Relaxed crystal structures

AgBiCr4O14 (I4), relaxed in PBE:
{"group": "I4", "cell": {"a": 8.61, "c": 8.332}, "sites": [["Ag", "2a", 0, 0, 0], ["Bi", "2a", 0, 0, 0.4213], ["Cr", "8c", 0.1195, 0.3378, 0.7196], ["O", "4b", 0, 0.5, 0.1917], ["O", "8c", 0.0675, 0.247, 0.8787], ["O", "8c", 0.102, 0.2241, 0.5629], ["O", "8c", 0.1023, 0.8002, 0.2369]]}

Tl2CrO4 (C2/m), no spin, relaxed in PBE:
{"group": "C2/m", "cell": {"a": 13.287, "b": 5.93, "c": 7.648, "beta": 113.03}, "sites": [["Tl", "4i", 0.5381, 0, 0.2581], ["Tl", "4i", 0.8364, 0, 0.2317], ["Cr", "4i", 0.1798, 0, 0.2487], ["O", "4i", 0.3101, 0, 0.3948], ["O", "4i", 0.0988, 0, 0.3664], ["O", "8j", 0.155, 0.2305, 0.1126]]}
